Relaxed structures: P63/mmc ScTe(10-10) on P-3m1 CaMg2Bi2(0001)

2 cells of ScTe(10-10) on 6 of CaMg2Bi2(0001), with [1-210] along [1-100]; the film is strained by +3.5% and −0.5% in the plane and −1.7% along its normal. The learned potential PET-MAD placed the film on the substrate, for up to three pairs of terminations. DFT then relaxed up to 6 Å on each side of the interface, with the rest of the substrate held and the rest of the film rigid, and the same atoms of each slab alone.

The interface (36 Bi, 18 Ca, 36 Mg, 32 Sc and 32 Te atoms), relaxed in r2SCAN+rVV10:
154
Lattice="0 8.1997 0 -14.2023 0 0 0 0 50.4" pbc="T T F"
Mg -11.836 1.37 6.894
Mg -7.102 1.37 6.894
Mg -2.368 1.37 6.894
Mg -9.469 5.47 6.894
Mg -4.735 5.47 6.894
Mg -0.001 5.47 6.894
Bi -9.467 2.736 7.514
Bi -4.733 2.736 7.514
Bi 0.001 2.736 7.514
Bi -11.834 6.836 7.514
Bi -7.1 6.836 7.514
Bi -2.366 6.836 7.514
Ca -14.197 0.002 9.482
Ca -9.463 0.002 9.482
Ca -4.729 0.002 9.482
Ca -11.83 4.101 9.482
Ca -7.096 4.101 9.482
Ca -2.362 4.101 9.482
Bi -11.835 1.367 11.342
Bi -7.101 1.367 11.342
Bi -2.367 1.367 11.342
Bi -9.468 5.466 11.342
Bi -4.734 5.466 11.342
Bi 0 5.466 11.342
Mg -9.468 2.733 12.335
Mg -4.734 2.733 12.335
Mg 0 2.733 12.335
Mg -11.835 6.833 12.335
Mg -7.101 6.833 12.335
Mg -2.367 6.833 12.335
Mg -11.835 1.367 14.304
Mg -7.101 1.367 14.304
Mg -2.367 1.367 14.304
Mg -9.468 5.466 14.304
Mg -4.734 5.466 14.304
Mg 0 5.466 14.304
Bi -9.468 2.733 15.297
Bi -4.734 2.733 15.297
Bi 0 2.733 15.297
Bi -11.835 6.833 15.297
Bi -7.101 6.833 15.297
Bi -2.367 6.833 15.297
Ca -9.468 0 17.145
Ca -4.734 0 17.145
Ca 0 0 17.145
Ca -11.835 4.1 17.145
Ca -7.101 4.1 17.145
Ca -2.367 4.1 17.145
Bi -11.835 1.367 18.993
Bi -7.101 1.367 18.993
Bi -2.367 1.367 18.993
Bi -9.468 5.466 18.993
Bi -4.734 5.466 18.993
Bi 0 5.466 18.993
Mg -9.468 2.733 19.986
Mg -4.734 2.733 19.986
Mg 0 2.733 19.986
Mg -11.835 6.833 19.986
Mg -7.101 6.833 19.986
Mg -2.367 6.833 19.986
Mg -11.835 1.367 21.955
Mg -7.101 1.367 21.955
Mg -2.367 1.367 21.955
Mg -9.468 5.466 21.955
Mg -4.734 5.466 21.955
Mg 0 5.466 21.955
Bi -0.045 2.729 22.917
Bi -7.057 6.828 22.917
Bi -4.699 2.712 22.959
Bi -9.456 2.758 22.966
Bi -2.404 6.811 22.958
Bi -11.847 6.858 22.966
Ca -9.322 0.027 24.659
Ca -11.98 4.127 24.657
Ca -6.862 4.095 24.825
Ca -0.243 8.195 24.823
Ca -4.745 0.003 24.936
Ca -2.359 4.104 24.936
Bi -12.146 1.43 26.362
Bi -9.161 5.53 26.372
Mg -9.636 2.776 26.792
Mg -11.673 6.876 26.784
Bi -7.193 1.392 26.903
Bi -2.527 1.42 26.938
Bi -14.116 5.493 26.902
Bi -4.578 5.521 26.943
Mg -0.129 2.759 27.673
Mg -6.975 6.859 27.679
Mg -4.88 2.827 27.83
Mg -2.223 6.929 27.836
Te -10.733 3.399 29.227
Te -10.598 7.5 29.228
Sc -12.436 1.263 30.124
Sc -8.811 1.42 30.065
Sc -8.897 5.362 30.122
Sc -12.524 5.521 30.055
Te -0.244 3.349 30.713
Te -6.769 3.407 30.674
Te -6.886 7.447 30.713
Te -0.364 7.509 30.673
Sc -5.543 1.304 32.219
Sc -1.592 5.403 32.217
Te -10.646 1.33 32.333
Sc -1.613 1.351 32.255
Te -10.693 5.43 32.33
Sc -5.523 5.447 32.259
Sc -12.635 3.377 33.171
Sc -8.691 3.376 33.153
Te -3.572 3.378 33.211
Sc -12.645 7.482 33.156
Sc -8.701 7.47 33.167
Te -3.563 7.477 33.211
Te -14.18 1.336 34.495
Te -7.155 1.323 34.486
Te -14.187 5.441 34.485
Te -7.162 5.419 34.496
Te -10.668 3.38 35.636
Sc -5.401 3.364 35.613
Sc -1.737 3.401 35.615
Te -10.668 7.48 35.636
Sc -5.401 7.464 35.613
Sc -1.737 7.501 35.615
Sc -12.502 1.314 36.797
Te -3.568 1.336 36.778
Sc -8.838 1.35 36.8
Sc -12.502 5.414 36.797
Te -3.568 5.436 36.778
Sc -8.838 5.45 36.8
Te -7.105 3.393 37.862
Te -0.034 3.372 37.863
Te -7.105 7.493 37.862
Te -0.034 7.472 37.863
Sc -5.536 1.337 39.134
Sc -1.603 1.326 39.139
Sc -5.536 5.437 39.134
Sc -1.603 5.426 39.139
Te -10.674 1.332 39.28
Te -10.674 5.432 39.28
Te -3.571 3.382 40.007
Te -3.571 7.481 40.007
Sc -12.669 3.382 40.124
Sc -8.682 3.384 40.115
Sc -12.669 7.481 40.124
Sc -8.682 7.484 40.115
Te -14.099 1.332 41.624
Te -7.248 1.335 41.618
Te -14.099 5.432 41.624
Te -7.248 5.435 41.618
Sc -5.234 3.386 42.252
Sc -1.913 3.383 42.255
Sc -5.234 7.486 42.252
Sc -1.913 7.483 42.255
Te -3.573 1.335 43.611
Te -3.573 5.435 43.611

The strained slab of P63/mmc ScTe(10-10) alone (32 Sc and 32 Te atoms), relaxed in r2SCAN+rVV10:
64
Lattice="0 8.1997 0 -14.2023 0 0 0 0 28" pbc="T T F"
Te -10.672 3.394 6.578
Te -10.672 7.494 6.578
Sc -12.337 1.345 7.909
Sc -9.004 1.343 7.909
Sc -12.338 5.445 7.91
Sc -9.003 5.443 7.909
Te -6.983 3.393 8.525
Te -0.153 3.395 8.53
Te -6.983 7.493 8.524
Te -0.153 7.495 8.53
Sc -5.604 1.343 10.03
Sc -1.535 1.345 10.033
Sc -5.604 5.443 10.03
Sc -1.534 5.445 10.033
Te -10.67 1.343 10.162
Te -10.67 5.443 10.162
Sc -12.617 3.397 11.018
Sc -8.719 3.389 11.011
Te -3.569 3.394 10.958
Sc -12.617 7.496 11.018
Sc -8.719 7.489 11.011
Te -3.569 7.494 10.958
Te -7.155 1.335 12.313
Te -14.184 1.352 12.314
Te -7.155 5.434 12.313
Te -14.185 5.452 12.314
Te -10.667 3.391 13.441
Sc -5.399 3.375 13.418
Sc -1.735 3.412 13.42
Te -10.667 7.491 13.441
Sc -5.399 7.475 13.418
Sc -1.735 7.512 13.42
Sc -12.5 1.325 14.602
Te -3.566 1.347 14.582
Sc -8.836 1.361 14.604
Sc -12.5 5.425 14.602
Te -3.566 5.447 14.582
Sc -8.836 5.461 14.604
Te -7.103 3.404 15.667
Te -0.032 3.383 15.668
Te -7.103 7.504 15.667
Te -0.032 7.483 15.668
Sc -5.535 1.348 16.938
Sc -1.601 1.337 16.944
Sc -5.535 5.448 16.938
Sc -1.601 5.437 16.944
Te -10.672 1.343 17.085
Te -10.672 5.443 17.085
Te -3.57 3.393 17.812
Te -3.57 7.492 17.812
Sc -12.668 3.393 17.928
Sc -8.68 3.395 17.92
Sc -12.668 7.492 17.928
Sc -8.68 7.495 17.92
Te -14.097 1.343 19.428
Te -7.246 1.346 19.422
Te -14.097 5.443 19.428
Te -7.246 5.446 19.422
Sc -5.232 3.397 20.057
Sc -1.911 3.394 20.059
Sc -5.232 7.497 20.057
Sc -1.911 7.494 20.059
Te -3.572 1.346 21.415
Te -3.572 5.446 21.415
